Relaxed surfaces of Ge3Ti4C4Ta2 (P-6m2)

Miller indices refer to the conventional cell with roughly a = 3.1 Å, c = 20.5 Å. A slab's termination, or an adsorbate's site, needn't be the most stable one. Unless it was free, the lattice is the bulk crystal's, which may come from another functional.

A (0001) slab (4 C, 3 Ge, 2 Ta and 4 Ti atoms), relaxed in RPBE:
13
Lattice="3.1438 0 0 -1.5719 2.7226 0 0 0 32.9252" pbc="T T F"
Ge 0 0 7.2
Ti 1.572 0.908 9.502
C 0 1.815 10.592
Ta 0 0 11.933
C 1.572 0.908 13.258
Ti 0 1.815 14.358
Ge 0 0 16.463
Ti 0 1.815 18.567
C 1.572 0.908 19.668
Ta 0 0 20.992
C 0 1.815 22.334
Ti 1.572 0.908 23.423
Ge 0 0 25.726

A (0001) slab with H added as an adsorbate (16 C, 12 Ge, 1 H, 8 Ta and 16 Ti atoms), relaxed in RPBE with the first 28 atoms held:
53
Lattice="6.2875 0 0 -3.1438 5.4452 0 0 0 32.9252" pbc="T T F"
Ge 0 0 5.95
Ge 3.144 0 5.95
Ge -1.572 2.723 5.95
Ge 1.572 2.723 5.95
Ti 1.572 0.908 8.252
Ti 4.716 0.908 8.252
Ti 0 3.63 8.252
Ti 3.144 3.63 8.252
C 0 1.815 9.342
C 3.144 1.815 9.342
C -1.572 4.538 9.342
C 1.572 4.538 9.342
Ta 0 0 10.683
Ta 3.144 0 10.683
Ta -1.572 2.723 10.683
Ta 1.572 2.723 10.683
C 1.572 0.908 12.008
C 4.716 0.908 12.008
C 0 3.63 12.008
C 3.144 3.63 12.008
Ti 0 1.815 13.108
Ti 3.144 1.815 13.108
Ti -1.572 4.538 13.108
Ti 1.572 4.538 13.108
Ge 0 0 15.213
Ge 3.144 0 15.213
Ge -1.572 2.723 15.213
Ge 1.572 2.723 15.213
Ti 0 1.816 17.294
Ti 3.144 1.815 17.295
Ti -1.571 4.537 17.294
Ti 1.571 4.537 17.294
C 1.571 0.907 18.41
C 4.716 0.907 18.41
C 0 3.63 18.409
C 3.144 3.631 18.41
Ta 0 0 19.73
Ta -1.569 2.724 19.736
Ta 1.569 2.724 19.736
Ta 0 5.442 19.736
C 0 1.82 21.082
C 3.144 1.815 21.05
C -1.568 4.535 21.082
C 1.568 4.535 21.082
Ti 1.59 0.918 22.166
Ti 4.698 0.918 22.166
Ti 0 3.63 22.204
Ti 3.144 3.61 22.166
Ge 0 0 24.205
Ge 3.144 0.152 24.446
Ge 1.704 2.646 24.446
Ge 4.584 2.646 24.446
H 0 0 25.75

A (0001) slab with H added as an adsorbate (16 C, 12 Ge, 1 H, 8 Ta and 16 Ti atoms), relaxed in RPBE with the first 28 atoms held:
53
Lattice="6.2875 0 0 -3.1438 5.4452 0 0 0 32.9252" pbc="T T F"
Ge 0 0 5.95
Ge 3.144 0 5.95
Ge -1.572 2.723 5.95
Ge 1.572 2.723 5.95
Ti 1.572 0.908 8.252
Ti 4.716 0.908 8.252
Ti 0 3.63 8.252
Ti 3.144 3.63 8.252
C 0 1.815 9.342
C 3.144 1.815 9.342
C -1.572 4.538 9.342
C 1.572 4.538 9.342
Ta 0 0 10.683
Ta 3.144 0 10.683
Ta -1.572 2.723 10.683
Ta 1.572 2.723 10.683
C 1.572 0.908 12.008
C 4.716 0.908 12.008
C 0 3.63 12.008
C 3.144 3.63 12.008
Ti 0 1.815 13.108
Ti 3.144 1.815 13.108
Ti -1.572 4.538 13.108
Ti 1.572 4.538 13.108
Ge 0 0 15.213
Ge 3.144 0 15.213
Ge -1.572 2.723 15.213
Ge 1.572 2.723 15.213
Ti 0.001 1.815 17.295
Ti 3.143 1.815 17.295
Ti -1.572 4.539 17.295
Ti 1.572 4.538 17.299
C 1.572 0.908 18.411
C 4.716 0.909 18.41
C -0.002 3.629 18.41
C 3.145 3.629 18.41
Ta 0.003 0.002 19.736
Ta 3.141 0.002 19.736
Ta -1.572 2.723 19.734
Ta 1.572 2.719 19.736
C 0.003 1.813 21.077
C 3.141 1.813 21.077
C -1.572 4.541 21.077
C 1.572 4.538 21.069
Ti 1.572 0.908 22.196
Ti 4.716 0.91 22.169
Ti -0.002 3.629 22.169
Ti 3.146 3.629 22.169
H 1.572 0.908 24.101
Ge -1.572 2.723 24.524
Ge 1.572 2.859 24.477
Ge 0.118 5.377 24.477
Ge 3.026 5.377 24.477

A (0001) slab (16 C, 12 Ge, 8 Ta and 16 Ti atoms), relaxed in RPBE with the first 28 atoms held:
52
Lattice="6.2875 0 0 -3.1438 5.4452 0 0 0 32.9252" pbc="T T F"
Ge 0 0 5.95
Ge 3.144 0 5.95
Ge -1.572 2.723 5.95
Ge 1.572 2.723 5.95
Ti 1.572 0.908 8.252
Ti 4.716 0.908 8.252
Ti 0 3.63 8.252
Ti 3.144 3.63 8.252
C 0 1.815 9.342
C 3.144 1.815 9.342
C -1.572 4.538 9.342
C 1.572 4.538 9.342
Ta 0 0 10.683
Ta 3.144 0 10.683
Ta -1.572 2.723 10.683
Ta 1.572 2.723 10.683
C 1.572 0.908 12.008
C 4.716 0.908 12.008
C 0 3.63 12.008
C 3.144 3.63 12.008
Ti 0 1.815 13.108
Ti 3.144 1.815 13.108
Ti -1.572 4.538 13.108
Ti 1.572 4.538 13.108
Ge 0 0 15.213
Ge 3.144 0 15.213
Ge -1.572 2.723 15.213
Ge 1.572 2.723 15.213
Ti 0 1.815 17.295
Ti 3.144 1.815 17.3
Ti -1.572 4.537 17.295
Ti 1.572 4.537 17.295
C 1.571 0.907 18.41
C 4.716 0.907 18.41
C 0 3.63 18.407
C 3.144 3.631 18.41
Ta 0 0 19.726
Ta -1.566 2.726 19.737
Ta 1.566 2.726 19.737
Ta 0 5.439 19.737
C 0 1.824 21.079
C 3.144 1.815 21.057
C -1.564 4.533 21.079
C 1.564 4.533 21.079
Ti 1.571 0.907 22.155
Ti 4.717 0.907 22.155
Ti 0 3.63 22.233
Ti 3.144 3.631 22.155
Ge 3.144 0.192 24.41
Ge 1.738 2.627 24.41
Ge 4.55 2.627 24.41
Ge 0 0 24.54
